Relaxed structures from a DFT study of interstitial Pt in SiC (P63mc)

They can include metastable forms and reference structures, such as a clean host or a free molecule. Learned potentials proposed many of the starting structures, and made any amorphous part.

A periodic cell (C80PtSi80, charge -2), relaxed in HSE06:
161
Lattice="-6.1558 10.6622 0 7.6948 -2.6655 -10.0772 -12.3116 -5.3311 0" pbc="T T T"
Si -3.076 -5.333 -10.071
Si -6.166 0.009 -10.055
Si 0.007 0.005 -10.072
Si 6.157 -0.007 -10.076
Si -10.773 2.668 -10.066
Si -4.62 2.674 -10.056
Si -1.529 2.665 -10.069
Si -3.077 5.333 -10.073
C -6.158 -5.338 -8.194
C -3.074 -5.327 -8.19
C -7.693 -2.679 -8.193
C -4.621 -2.668 -8.187
C -1.543 -2.663 -8.193
C 1.533 -2.664 -8.193
C 4.579 -2.648 -8.238
C -9.231 -0.044 -8.236
C -6.164 0.005 -8.17
C -3.082 -0.006 -8.195
C 0.003 -0.007 -8.183
C 3.079 -0.006 -8.189
C 1.54 2.643 -8.202
C -10.775 2.663 -8.186
C -7.661 2.692 -8.236
C -4.613 2.672 -8.175
C -1.54 2.657 -8.184
C -6.145 5.343 -8.2
C -3.076 5.336 -8.183
C -0.009 5.294 -8.226
Si -6.158 -3.566 -7.554
Si -0.005 -3.548 -7.56
Si -7.696 -0.902 -7.553
Si -4.621 -0.89 -7.554
Si -1.541 -0.889 -7.56
Si 1.54 -0.892 -7.556
Si 4.617 -0.897 -7.561
Si -9.152 1.735 -7.608
Si -3.079 1.768 -7.556
Si 0 1.769 -7.558
Si 3.079 1.768 -7.559
Si -4.615 4.447 -7.551
Si -1.544 4.43 -7.552
Si 1.536 4.418 -7.581
Si -7.683 4.453 -7.566
Si -0.089 7.07 -7.59
Si -4.614 -6.223 -7.549
Si -3.077 -3.55 -7.549
Si -6.16 1.79 -7.524
Si -3.086 7.114 -7.547
C -8.763 1.536 -5.833
C -0.481 6.88 -5.809
C -7.702 -6.222 -5.662
C -9.232 -3.574 -5.661
C -6.16 -3.561 -5.661
C -3.063 -3.505 -5.661
C -10.786 -0.98 -5.699
C -7.627 -0.989 -5.665
C -4.617 -0.897 -5.662
C -1.534 -0.88 -5.665
C 1.535 -0.889 -5.661
C -3.081 1.738 -5.663
C -0.001 1.754 -5.662
C -1.624 4.325 -5.664
C -4.621 4.444 -5.661
C -7.655 4.5 -5.692
C -10.777 4.65 -5.689
C -6.179 7.125 -5.664
C -3.169 7.118 -5.654
Pt -10.784 1.381 -5.645
C -6.113 1.806 -5.64
Si -6.149 0.018 -5.051
Si -6.17 -5.314 -5.035
Si -7.677 -2.709 -5.035
Si -4.622 -2.669 -5.043
Si -1.543 -2.645 -5.041
Si -9.106 -0.105 -5.026
Si -3.085 -0.019 -5.043
Si 0 -0.006 -5.041
Si 3.077 -0.009 -5.039
Si -1.56 2.599 -5.037
Si 1.536 2.636 -5.042
Si -7.726 2.744 -4.983
Si -4.601 2.662 -5.042
Si -0.158 5.229 -5.021
Si -6.147 5.346 -5.049
Si -3.096 5.33 -5.047
Si -9.182 5.377 -5.023
Si -4.66 8.002 -5.035
Si -1.621 7.993 -5.033
Si -10.246 3.221 -4.68
C -4.623 -2.662 -3.152
C -6.152 -0.001 -3.157
C -3.079 -0.005 -3.152
C 0.003 0.002 -3.151
C -4.594 2.671 -3.152
C -6.151 5.334 -3.153
C -3.076 5.332 -3.153
C -7.688 8.012 -3.15
C -9.234 -5.33 -3.148
C -10.771 -2.668 -3.149
C -7.696 -2.671 -3.146
C -12.339 -0.022 -3.137
C -9.21 -0.01 -3.139
C -1.535 2.649 -3.147
C -13.865 2.672 -3.139
C -7.644 2.663 -3.092
C -12.315 5.34 -3.14
C -9.218 5.39 -3.117
C -4.627 8.001 -3.145
C -10.798 2.73 -2.962
Si -10.78 0.904 -2.557
Si -10.772 -4.441 -2.519
Si -7.691 -4.438 -2.516
Si -12.313 -1.788 -2.511
Si -9.231 -1.78 -2.513
Si -6.155 -1.773 -2.527
Si -3.082 -1.781 -2.523
Si -13.856 0.895 -2.513
Si -7.678 0.896 -2.51
Si -4.619 0.893 -2.532
Si -1.54 0.88 -2.518
Si -15.396 3.555 -2.515
Si -12.341 3.573 -2.475
Si -9.186 3.586 -2.513
Si -6.13 3.552 -2.508
Si -3.067 3.553 -2.523
Si -10.767 6.231 -2.506
Si -7.684 6.238 -2.512
Si -4.616 6.217 -2.527
Si -6.157 8.893 -2.515
C -10.772 -4.441 -0.63
C -12.311 -1.783 -0.619
C -9.233 -1.779 -0.621
C -6.152 -1.772 -0.63
C -13.852 0.895 -0.615
C -10.775 0.883 -0.637
C -7.695 0.889 -0.616
C -4.626 0.894 -0.643
C -1.542 0.884 -0.631
C -15.395 3.558 -0.626
C -12.335 3.571 -0.585
C -9.21 3.568 -0.596
C -6.14 3.555 -0.617
C -3.071 3.552 -0.628
C -13.842 6.23 -0.632
C -10.772 6.221 -0.61
C -7.682 6.215 -0.627
C -4.611 6.209 -0.64
C -9.236 8.882 -0.632
C -6.157 8.887 -0.626
Si -7.689 -2.659 -0.004
Si -12.309 0.001 -0.001
Si -9.239 0.003 -0.005
Si -6.158 0.004 -0.002
Si -3.093 0.005 -0.023
Si -10.768 2.672 -0.017
Si -4.611 2.665 -0.001
Si -15.378 5.343 -0.016
Si -6.148 5.324 -0.004
Si -3.075 5.327 -0.001
Si -7.694 7.985 -0.012
Si -4.618 7.982 -0.019

A periodic cell (C80PtSi80, charge +1, net moment 1 μB), relaxed in HSE06:
161
Lattice="-6.1558 10.6622 0 7.6948 -2.6655 -10.0772 -12.3116 -5.3311 0" pbc="T T T"
Si -3.072 -5.338 -10.065
Si 0.005 -5.329 -10.076
Si -4.618 -2.668 -10.076
Si -6.157 0.002 -10.069
Si 0.015 0.001 -10.061
Si 6.151 -0.009 -10.069
Si -4.613 2.67 -10.075
Si -1.532 2.674 -10.065
Si 4.614 2.663 -10.073
C 4.549 -2.635 -8.268
C -6.161 -5.335 -8.179
C -3.072 -5.33 -8.18
C -7.698 -2.671 -8.186
C -4.621 -2.667 -8.188
C -1.546 -2.662 -8.195
C 1.521 -2.66 -8.197
C -9.227 -0.004 -8.187
C -6.154 0.003 -8.182
C -3.08 -0.005 -8.191
C 0.001 -0.004 -8.181
C 3.072 -0.001 -8.191
C 1.537 2.642 -8.21
C -10.791 2.673 -8.194
C -7.669 2.683 -8.212
C -4.611 2.669 -8.188
C -1.541 2.66 -8.183
C -6.152 5.338 -8.189
C -3.083 5.335 -8.189
C -0.017 5.299 -8.235
Si -0.114 7.103 -7.691
Si -4.614 -6.214 -7.568
Si -6.159 -3.557 -7.559
Si -3.078 -3.546 -7.562
Si -0.01 -3.547 -7.562
Si -7.688 -0.895 -7.568
Si -4.616 -0.891 -7.559
Si -1.54 -0.889 -7.559
Si 1.536 -0.891 -7.556
Si 4.604 -0.891 -7.569
Si -9.191 1.798 -7.603
Si -6.145 1.782 -7.559
Si -3.079 1.769 -7.562
Si -0.001 1.77 -7.559
Si 3.075 1.768 -7.561
Si -4.619 4.445 -7.559
Si -1.552 4.433 -7.574
Si 1.535 4.404 -7.601
Si -7.684 4.451 -7.558
Si -3.107 7.116 -7.566
C -0.511 6.975 -5.869
C -7.698 -6.225 -5.666
C -9.225 -3.579 -5.661
C -6.157 -3.558 -5.664
C -3.069 -3.507 -5.668
C -10.758 -1.026 -5.689
C -7.644 -0.923 -5.673
C -4.612 -0.896 -5.666
C -1.536 -0.881 -5.665
C 1.534 -0.888 -5.661
Pt -10.969 1.137 -5.719
C -3.086 1.747 -5.668
C -9.031 1.808 -5.679
C -6.117 1.781 -5.661
C -0.003 1.761 -5.66
C -4.633 4.439 -5.666
C -1.633 4.362 -5.674
C -7.677 4.466 -5.658
C -10.735 4.574 -5.668
C -6.186 7.119 -5.666
C -3.182 7.11 -5.664
Si -6.17 -5.316 -5.031
Si -7.686 -2.692 -5.037
Si -4.623 -2.663 -5.04
Si -1.541 -2.642 -5.038
Si -9.103 -0.092 -4.967
Si -6.128 0.003 -5.041
Si -3.08 -0.016 -5.041
Si -0.002 -0.008 -5.037
Si 3.075 -0.011 -5.037
Si -1.564 2.598 -5.035
Si 1.549 2.595 -5.018
Si -7.596 2.706 -5.002
Si -4.595 2.667 -5.041
Si -3.124 5.336 -5.038
Si -9.179 5.418 -5.036
Si -6.149 5.35 -5.039
Si -4.672 8.005 -5.034
Si -1.686 8.014 -5.014
Si -0.159 5.063 -4.907
Si -10.438 3.018 -4.837
C -7.693 -2.668 -3.151
C -4.619 -2.666 -3.154
C -6.154 0.001 -3.157
C -3.08 -0.003 -3.155
C -4.605 2.67 -3.156
C -6.148 5.337 -3.15
C -7.693 8.004 -3.151
C -9.229 -5.336 -3.147
C -10.769 -2.678 -3.134
C -12.334 -0.037 -3.087
C -9.212 -0.012 -3.12
C 0.001 -0.002 -3.148
C -13.851 2.663 -3.139
C -10.724 2.726 -3.053
C -7.669 2.679 -3.124
C -1.538 2.654 -3.147
C -12.309 5.336 -3.149
C -9.218 5.346 -3.146
C -3.082 5.331 -3.149
C -4.622 8.001 -3.144
Si -10.77 -4.455 -2.51
Si -7.693 -4.441 -2.517
Si -12.313 -1.818 -2.473
Si -9.228 -1.797 -2.498
Si -6.154 -1.776 -2.52
Si -3.082 -1.778 -2.526
Si -13.87 0.888 -2.497
Si -10.764 0.889 -2.529
Si -7.673 0.896 -2.501
Si -4.618 0.894 -2.533
Si -1.541 0.879 -2.52
Si -15.395 3.555 -2.507
Si -12.319 3.574 -2.501
Si -6.13 3.563 -2.508
Si -3.074 3.552 -2.515
Si -10.768 6.227 -2.515
Si -7.681 6.231 -2.52
Si -4.617 6.225 -2.515
Si -6.157 8.889 -2.513
Si -9.176 3.593 -2.444
C -4.637 0.899 -0.653
C -10.769 -4.446 -0.621
C -12.311 -1.792 -0.597
C -9.233 -1.78 -0.614
C -6.157 -1.773 -0.627
C -13.855 0.89 -0.612
C -10.775 0.888 -0.635
C -7.697 0.894 -0.619
C -1.546 0.887 -0.632
C -15.389 3.556 -0.618
C -12.314 3.557 -0.615
C -9.214 3.564 -0.582
C -6.147 3.554 -0.624
C -3.074 3.553 -0.621
C -13.842 6.225 -0.63
C -10.768 6.22 -0.622
C -7.691 6.212 -0.637
C -4.615 6.22 -0.623
C -9.24 8.885 -0.639
C -6.157 8.885 -0.621
Si -9.235 0.002 -0.002
Si -6.16 0.004 -0.005
Si -3.108 0.012 -0.049
Si -0.004 0.004 -0.01
Si -10.77 2.666 0.001
Si -4.616 2.664 -0.003
Si -15.377 5.338 -0.013
Si -6.153 5.324 -0.012
Si -10.774 8 -0.004
Si -7.701 7.984 -0.03
Si -4.616 7.996 -0.003

A periodic cell (C80PtSi80, charge +2), relaxed in HSE06:
161
Lattice="-6.1558 10.6622 0 7.6948 -2.6655 -10.0772 -12.3116 -5.3311 0" pbc="T T T"
Si -3.068 -5.34 -10.059
Si 0.004 -5.331 -10.074
Si -4.619 -2.671 -10.069
Si -1.54 -2.665 -10.072
Si -6.157 0 -10.068
Si -3.076 -0.001 -10.071
Si 0.012 0.001 -10.06
Si 6.145 -0.012 -10.065
Si -4.615 2.669 -10.073
Si -1.536 2.675 -10.065
Si 4.612 2.662 -10.073
C 4.527 -2.617 -8.31
C -6.165 -5.334 -8.176
C -3.07 -5.329 -8.176
C -7.7 -2.668 -8.186
C -4.621 -2.668 -8.185
C -1.544 -2.662 -8.19
C 1.52 -2.659 -8.198
C -9.232 -0.001 -8.183
C -6.156 0.001 -8.183
C -3.08 -0.004 -8.188
C -0.001 0 -8.18
C 3.062 0.009 -8.197
C -10.779 2.687 -8.224
C -7.681 2.678 -8.203
C -4.615 2.668 -8.187
C -1.541 2.665 -8.18
C 1.53 2.655 -8.207
C -6.154 5.335 -8.187
C -3.083 5.334 -8.188
C -0.025 5.327 -8.227
Si -0.101 7.165 -7.795
Si -4.613 -6.208 -7.572
Si -6.16 -3.554 -7.558
Si -3.077 -3.545 -7.56
Si -0.009 -3.55 -7.563
Si -7.688 -0.894 -7.568
Si -4.616 -0.892 -7.558
Si -1.54 -0.888 -7.558
Si 1.533 -0.888 -7.56
Si 4.592 -0.877 -7.583
Si -9.208 1.795 -7.608
Si -6.149 1.779 -7.561
Si -3.083 1.77 -7.563
Si -0.004 1.773 -7.56
Si 3.07 1.777 -7.565
Si -7.686 4.449 -7.557
Si -4.62 4.445 -7.56
Si -1.552 4.436 -7.574
Si 1.533 4.417 -7.61
Si -3.106 7.118 -7.587
C -12.714 1.999 -5.958
C -7.712 -6.184 -5.674
C -9.228 -3.562 -5.664
C -6.153 -3.556 -5.664
C -3.066 -3.516 -5.666
C -10.727 -0.986 -5.677
C -7.649 -0.917 -5.673
C -4.613 -0.898 -5.667
C -1.534 -0.881 -5.665
C 1.537 -0.891 -5.663
Pt -11.143 1.105 -5.695
C -3.096 1.744 -5.67
C -9.119 1.786 -5.676
C -6.133 1.775 -5.663
C 0.002 1.771 -5.659
C -7.687 4.448 -5.657
C -4.624 4.44 -5.666
C -1.612 4.369 -5.666
C -10.739 4.541 -5.665
C -6.173 7.11 -5.667
C -3.134 7.101 -5.676
Si -6.166 -5.311 -5.029
Si -7.682 -2.688 -5.034
Si -4.619 -2.664 -5.039
Si -1.534 -2.646 -5.039
Si -9.099 -0.076 -4.966
Si -6.127 -0.003 -5.039
Si -3.082 -0.02 -5.042
Si 0 -0.01 -5.038
Si 3.061 0.009 -5.035
Si -1.577 2.586 -5.035
Si 1.556 2.593 -5.005
Si -7.612 2.688 -5.005
Si -4.605 2.667 -5.042
Si -6.148 5.34 -5.037
Si -3.111 5.329 -5.029
Si -9.183 5.408 -5.033
Si -4.656 8 -5.038
Si -1.712 8.085 -4.992
Si -10.436 2.988 -4.82
Si -0.115 4.885 -4.821
C -4.62 -2.669 -3.155
C -6.157 -0.003 -3.159
C -3.083 -0.005 -3.158
C 0.003 -0.003 -3.151
C -4.61 2.67 -3.161
C -6.151 5.334 -3.151
C -7.692 8.001 -3.154
C -9.228 -5.338 -3.148
C -10.768 -2.679 -3.128
C -7.693 -2.67 -3.149
C -9.214 -0.013 -3.123
C -13.847 2.66 -3.137
C -7.679 2.671 -3.13
C -1.539 2.651 -3.147
C -12.309 5.332 -3.148
C -9.222 5.34 -3.145
C -3.081 5.328 -3.147
C -4.616 7.996 -3.149
C -12.328 -0.062 -3.047
C -10.727 2.709 -3.047
Si -10.767 -4.459 -2.511
Si -7.692 -4.443 -2.514
Si -9.224 -1.798 -2.493
Si -6.152 -1.779 -2.518
Si -3.082 -1.781 -2.532
Si -13.873 0.88 -2.493
Si -10.759 0.879 -2.507
Si -7.673 0.892 -2.497
Si -4.624 0.894 -2.541
Si -1.543 0.873 -2.525
Si -3.078 3.547 -2.514
Si -15.398 3.554 -2.501
Si -12.317 3.574 -2.495
Si -6.136 3.561 -2.512
Si -10.769 6.225 -2.513
Si -7.683 6.229 -2.521
Si -4.619 6.222 -2.515
Si -6.156 8.884 -2.52
Si -12.315 -1.844 -2.437
Si -9.178 3.59 -2.438
C -4.649 0.907 -0.667
C -10.763 -4.443 -0.628
C -12.312 -1.801 -0.577
C -9.233 -1.78 -0.612
C -6.158 -1.774 -0.626
C -13.854 0.888 -0.611
C -10.775 0.885 -0.623
C -7.7 0.894 -0.617
C -1.548 0.888 -0.64
C -15.39 3.554 -0.616
C -12.314 3.555 -0.613
C -9.218 3.564 -0.579
C -6.155 3.557 -0.627
C -3.077 3.553 -0.621
C -13.844 6.222 -0.626
C -10.77 6.219 -0.621
C -7.695 6.216 -0.635
C -4.617 6.22 -0.623
C -9.245 8.887 -0.645
C -6.157 8.886 -0.627
Si -3.123 0.02 -0.081
Si -6.163 0.004 -0.009
Si 0.003 0.01 -0.035
Si -4.624 2.669 -0.01
Si -15.379 5.335 -0.01
Si -6.158 5.328 -0.014
Si -10.776 7.999 -0.007
Si -7.706 7.99 -0.04
Si -4.619 7.996 -0.006

A periodic cell (C80PtSi80, charge +1, net moment 1 μB), relaxed in HSE06:
161
Lattice="-6.1558 10.6622 0 7.6948 -2.6655 -10.0772 -12.3116 -5.3311 0" pbc="T T T"
Si -3.074 -5.337 -10.067
Si -6.159 0.004 -10.071
Si 0.013 0.002 -10.063
Si 6.149 -0.007 -10.07
Si -1.534 2.675 -10.067
Si 4.612 2.664 -10.075
C 4.547 -2.633 -8.27
C -6.163 -5.334 -8.181
C -3.074 -5.329 -8.182
C -7.7 -2.67 -8.188
C -4.622 -2.666 -8.19
C -1.547 -2.661 -8.196
C 1.52 -2.659 -8.198
C -9.228 -0.003 -8.189
C -6.156 0.004 -8.184
C -3.081 -0.004 -8.193
C -0.001 -0.003 -8.183
C 3.07 0 -8.193
C 1.535 2.643 -8.211
C -10.792 2.674 -8.196
C -7.67 2.685 -8.214
C -4.612 2.67 -8.19
C -1.542 2.661 -8.185
C -6.154 5.339 -8.191
C -3.085 5.336 -8.19
C -0.019 5.3 -8.237
Si -0.116 7.104 -7.693
Si -4.616 -6.213 -7.57
Si -6.161 -3.556 -7.56
Si -3.08 -3.545 -7.563
Si -0.012 -3.546 -7.563
Si -7.69 -0.894 -7.57
Si -4.618 -0.89 -7.561
Si -1.541 -0.887 -7.561
Si 1.534 -0.889 -7.558
Si 4.603 -0.89 -7.571
Si -9.192 1.799 -7.605
Si -6.146 1.784 -7.56
Si -3.08 1.77 -7.563
Si -0.003 1.771 -7.56
Si 3.073 1.769 -7.562
Si -4.621 4.447 -7.561
Si -1.554 4.434 -7.576
Si 1.533 4.405 -7.602
Si -7.686 4.453 -7.56
Si -3.108 7.117 -7.568
C -0.513 6.977 -5.871
C -7.699 -6.224 -5.668
C -9.227 -3.577 -5.663
C -6.159 -3.557 -5.666
C -3.071 -3.506 -5.669
C -10.759 -1.025 -5.69
C -7.646 -0.922 -5.675
C -4.614 -0.895 -5.668
C -1.538 -0.88 -5.667
C 1.533 -0.887 -5.662
Pt -10.971 1.138 -5.721
C -3.088 1.748 -5.67
C -9.033 1.809 -5.68
C -6.118 1.783 -5.663
C -0.005 1.762 -5.662
C -4.634 4.441 -5.668
C -1.635 4.363 -5.675
C -7.678 4.467 -5.66
C -10.736 4.575 -5.67
C -6.188 7.12 -5.668
C -3.183 7.111 -5.665
Si -6.172 -5.315 -5.033
Si -7.688 -2.69 -5.039
Si -4.625 -2.662 -5.041
Si -1.543 -2.641 -5.04
Si -9.105 -0.09 -4.968
Si -6.13 0.004 -5.042
Si -3.082 -0.015 -5.043
Si -0.003 -0.007 -5.039
Si 3.073 -0.009 -5.038
Si -1.566 2.6 -5.036
Si 1.547 2.597 -5.019
Si -7.597 2.707 -5.004
Si -4.597 2.668 -5.043
Si -3.126 5.337 -5.039
Si -9.181 5.419 -5.037
Si -6.15 5.351 -5.04
Si -4.673 8.006 -5.035
Si -1.687 8.015 -5.016
Si -0.16 5.064 -4.908
Si -10.439 3.019 -4.839
C -7.695 -2.667 -3.152
C -4.621 -2.665 -3.156
C -6.155 0.002 -3.159
C -3.082 -0.002 -3.157
C -4.607 2.671 -3.158
C -12.311 5.337 -3.15
C -6.149 5.338 -3.152
C -3.084 5.332 -3.15
C -7.695 8.005 -3.152
C -9.231 -5.335 -3.148
C -10.771 -2.677 -3.136
C -12.336 -0.036 -3.089
C -9.213 -0.011 -3.122
C 0 -0.001 -3.15
C -13.852 2.664 -3.14
C -10.726 2.727 -3.055
C -7.671 2.68 -3.125
C -1.54 2.655 -3.148
C -9.22 5.347 -3.148
C -4.624 8.002 -3.146
Si -10.772 -4.454 -2.512
Si -7.694 -4.44 -2.518
Si -12.314 -1.817 -2.475
Si -9.23 -1.795 -2.499
Si -6.156 -1.775 -2.521
Si -3.083 -1.777 -2.528
Si -13.872 0.889 -2.498
Si -10.766 0.89 -2.53
Si -7.675 0.898 -2.503
Si -4.62 0.895 -2.534
Si -1.543 0.88 -2.521
Si -15.397 3.556 -2.508
Si -12.321 3.575 -2.502
Si -6.132 3.564 -2.51
Si -3.075 3.553 -2.517
Si -10.77 6.228 -2.516
Si -7.682 6.232 -2.521
Si -4.619 6.227 -2.516
Si -6.159 8.89 -2.514
Si -9.178 3.594 -2.446
C -4.638 0.9 -0.654
C -10.771 -4.444 -0.623
C -12.312 -1.791 -0.599
C -9.235 -1.779 -0.616
C -6.159 -1.772 -0.629
C -13.856 0.891 -0.613
C -10.777 0.889 -0.636
C -7.699 0.895 -0.62
C -1.548 0.888 -0.633
C -15.39 3.557 -0.62
C -12.316 3.558 -0.617
C -9.216 3.565 -0.584
C -6.149 3.555 -0.626
C -3.076 3.554 -0.623
C -13.844 6.226 -0.631
C -10.77 6.221 -0.624
C -7.692 6.213 -0.638
C -4.617 6.221 -0.625
C -9.242 8.886 -0.64
C -6.159 8.887 -0.623
Si -3.11 0.013 -0.051
Si -7.692 -2.662 0
Si -12.315 -0.002 0
Si -9.237 0.003 -0.004
Si -6.162 0.005 -0.006
Si -0.006 0.005 -0.011
Si -10.772 2.667 -0.001
Si -4.618 2.666 -0.005
Si -15.379 5.339 -0.014
Si -12.309 5.337 0.001
Si -6.155 5.325 -0.013
Si -10.776 8.002 -0.006
Si -7.703 7.985 -0.032
Si -4.618 7.998 -0.004

A periodic cell (C80PtSi80), relaxed in HSE06:
161
Lattice="-6.1558 10.6622 0 7.6948 -2.6655 -10.0772 -12.3116 -5.3311 0" pbc="T T T"
Si -3.073 -5.335 -10.071
Si -7.694 -2.665 -10.075
Si 7.688 -2.663 -10.072
Si -6.155 0.006 -10.071
Si 0.019 0 -10.064
Si 6.156 -0.005 -10.074
Si -4.609 2.672 -10.075
Si -1.528 2.671 -10.065
C -6.158 -5.331 -8.184
C -3.071 -5.328 -8.185
C -7.696 -2.667 -8.188
C -4.618 -2.666 -8.193
C -1.542 -2.662 -8.2
C 1.53 -2.662 -8.196
C 4.566 -2.643 -8.244
C -9.223 0.002 -8.189
C -6.151 0.006 -8.183
C -3.077 -0.009 -8.195
C 0.006 -0.008 -8.184
C 3.08 -0.003 -8.189
C 1.541 2.638 -8.211
C -10.797 2.67 -8.184
C -7.66 2.69 -8.219
C -4.605 2.67 -8.189
C -1.539 2.652 -8.187
C -6.147 5.341 -8.192
C -3.078 5.335 -8.188
C -0.013 5.282 -8.233
Si -4.615 -6.215 -7.567
Si -6.158 -3.554 -7.561
Si -3.075 -3.545 -7.565
Si -0.004 -3.545 -7.562
Si -7.69 -0.889 -7.568
Si -4.615 -0.891 -7.561
Si -1.536 -0.89 -7.561
Si 1.542 -0.892 -7.555
Si 4.614 -0.894 -7.562
Si -9.187 1.812 -7.594
Si -6.141 1.787 -7.557
Si -3.075 1.764 -7.561
Si 0.002 1.766 -7.557
Si 3.077 1.769 -7.559
Si -4.614 4.447 -7.558
Si -1.552 4.423 -7.561
Si 1.538 4.402 -7.589
Si -7.679 4.455 -7.559
Si -3.094 7.114 -7.552
Si -0.122 7.062 -7.618
C -0.523 6.851 -5.82
C -7.692 -6.221 -5.664
C -9.231 -3.572 -5.661
C -6.162 -3.547 -5.666
C -3.065 -3.499 -5.67
C -10.787 -1.032 -5.697
C -7.65 -0.913 -5.676
C -4.617 -0.898 -5.667
C -1.535 -0.885 -5.667
C 1.54 -0.888 -5.66
Pt -10.87 1.173 -5.724
C -3.087 1.727 -5.668
C -0.006 1.742 -5.661
C -6.098 1.788 -5.66
C -8.981 1.867 -5.682
C -1.661 4.3 -5.673
C -4.632 4.441 -5.666
C -7.663 4.483 -5.66
C -10.737 4.609 -5.672
C -6.178 7.126 -5.666
C -3.17 7.117 -5.656
Si -6.173 -5.305 -5.035
Si -7.693 -2.682 -5.043
Si -4.624 -2.661 -5.042
Si -1.536 -2.641 -5.039
Si -9.14 -0.117 -4.977
Si -6.133 0.01 -5.044
Si -3.083 -0.024 -5.042
Si 0.002 -0.014 -5.039
Si 3.082 -0.008 -5.039
Si -1.566 2.58 -5.036
Si 1.529 2.61 -5.028
Si -7.574 2.72 -5.001
Si -4.582 2.665 -5.043
Si -0.235 5.174 -4.989
Si -3.113 5.331 -5.047
Si -9.174 5.425 -5.041
Si -6.14 5.358 -5.04
Si -4.658 8.006 -5.034
Si -1.629 7.997 -5.03
Si -10.427 3.054 -4.845
C -7.693 -2.663 -3.154
C -4.617 -2.664 -3.155
C -6.151 0.004 -3.158
C -3.078 -0.006 -3.154
C -4.598 2.67 -3.155
C -6.142 5.34 -3.15
C -3.078 5.333 -3.151
C -9.229 -5.331 -3.148
C -10.772 -2.676 -3.14
C -12.343 -0.024 -3.128
C -9.213 -0.012 -3.123
C 0.003 -0.004 -3.148
C -1.538 2.648 -3.146
C -13.847 2.67 -3.14
C -10.723 2.739 -3.054
C -7.659 2.685 -3.12
C -12.307 5.342 -3.15
C -9.214 5.35 -3.148
C -7.689 8.005 -3.15
C -4.619 8.004 -3.143
Si -10.774 0.894 -2.555
Si -10.771 -4.45 -2.512
Si -7.691 -4.437 -2.52
Si -12.314 -1.799 -2.501
Si -9.232 -1.793 -2.503
Si -6.153 -1.774 -2.522
Si -3.078 -1.778 -2.522
Si -13.862 0.894 -2.507
Si -7.675 0.898 -2.51
Si -4.613 0.893 -2.529
Si -1.538 0.878 -2.516
Si -15.388 3.558 -2.512
Si -12.317 3.577 -2.504
Si -9.173 3.593 -2.45
Si -6.123 3.565 -2.507
Si -3.067 3.554 -2.518
Si -10.765 6.228 -2.516
Si -7.676 6.231 -2.519
Si -4.61 6.228 -2.516
Si -6.153 8.889 -2.509
C -10.771 -4.445 -0.621
C -12.309 -1.785 -0.613
C -9.231 -1.78 -0.618
C -6.152 -1.773 -0.629
C -13.853 0.894 -0.615
C -10.775 0.89 -0.648
C -7.692 0.893 -0.623
C -4.626 0.896 -0.645
C -1.544 0.887 -0.628
C -15.386 3.56 -0.621
C -12.311 3.561 -0.615
C -9.209 3.563 -0.586
C -6.14 3.553 -0.623
C -3.071 3.555 -0.623
C -13.838 6.228 -0.633
C -10.763 6.22 -0.623
C -7.686 6.21 -0.637
C -4.612 6.222 -0.623
C -9.235 8.884 -0.634
C -6.156 8.886 -0.618
Si -7.687 -2.661 -0.001
Si -12.311 0 -0.007
Si -9.235 0.003 -0.011
Si -6.155 0.004 -0.003
Si -3.096 0.007 -0.029
Si -16.924 2.669 0.001
Si -10.767 2.665 -0.006
Si -4.609 2.664 0
Si -15.374 5.341 -0.014
Si -6.148 5.324 -0.009
Si -10.769 8.001 0
Si -7.696 7.981 -0.019
